Relaxed structures: bilayer KRe2O4F7

The layers stand free in vacuum.

One layer alone (7 F, 1 K, 4 O and 2 Re atoms), relaxed in r2SCAN+rVV10:
14
Lattice="4.9258 0.0001 0 -0.0001 5.3895 0 0 0 29.16" pbc="T T F"
O 3.048 4.737 14.615
O 4.514 1.079 15.964
F 0.305 3.961 15.961
Re 3.693 4.999 16.137
F 2.188 0.362 16.93
F 3.054 3.386 16.99
K 0.808 2.435 18.181
F 4.435 5.123 18.181
F 3.058 1.478 19.365
F 2.189 4.502 19.432
Re 3.694 5.255 20.223
F 0.307 0.903 20.397
O 4.515 3.786 20.402
O 3.048 0.135 21.743
